Relaxed point defects in Ho2IrGa3 (Cm)

Each is one defect in a periodic cell, named by the atoms that it adds and removes. Nearby atoms may have rearranged, and its site needn't be the most stable one. Unless it was free, the lattice is the bulk crystal's, which may come from another functional.

One Ga vacancy (Ga23Ho16Ir8), relaxed in r2SCAN:
47
Lattice="10.312 0 -0.032 -4.6166 8.5062 5.3011 20.624 -17.0124 -0.064" pbc="T T T"
Ho 20.615 -12.748 -0.061
Ga 22.758 -14.917 0.041
Ga 17.568 -12.722 -0.032
Ho 15.448 -10.625 -0.036
Ga 22.69 -10.618 -0.046
Ga 17.583 -8.507 -0.017
Ga 12.377 -6.395 -0.014
Ho 15.448 -6.389 -0.036
Ga 7.256 -4.292 0
Ho 10.303 -4.266 -0.029
Ho 0.05 0 0.044
Ga 7.263 0 0.02
Ga 12.446 -2.097 0.073
Ga 28.719 -14.874 1.062
Ga 23.525 -12.732 1.083
Ga 18.386 -10.621 1.123
Ga 13.217 -8.507 1.132
Ga 18.386 -6.393 1.123
Ga 13.213 -4.281 1.115
Ga 8.095 -2.139 1.127
Ga 26.052 -12.737 2.129
Ga 20.958 -10.63 2.126
Ga 15.819 -8.507 2.185
Ga 10.646 -6.383 2.158
Ga 15.74 -4.277 2.161
Ga 10.634 -2.133 2.155
Ga 5.536 0 2.204
Ga 0.322 2.132 2.187
Ho 13.591 -2.014 3.069
Ho 3.279 2.013 3.101
Ho 24.002 -10.628 3.168
Ho 18.866 -8.507 3.207
Ir 21.819 -8.507 3.202
Ho 13.69 -6.386 3.2
Ir 11.49 -4.255 3.228
Ho 18.802 -4.257 3.186
Ir 6.324 -2.157 3.19
Ho 8.513 0 3.214
Ir 6.324 2.156 3.19
Ho 8.49 4.256 3.218
Ir 16.656 -10.644 3.254
Ir 16.656 -6.369 3.254
Ir 11.333 0 3.333
Ir 1.178 4.254 3.26
Ho 21.172 -6.368 5.212
Ho 15.968 0 5.215
Ho 0.548 6.367 5.277
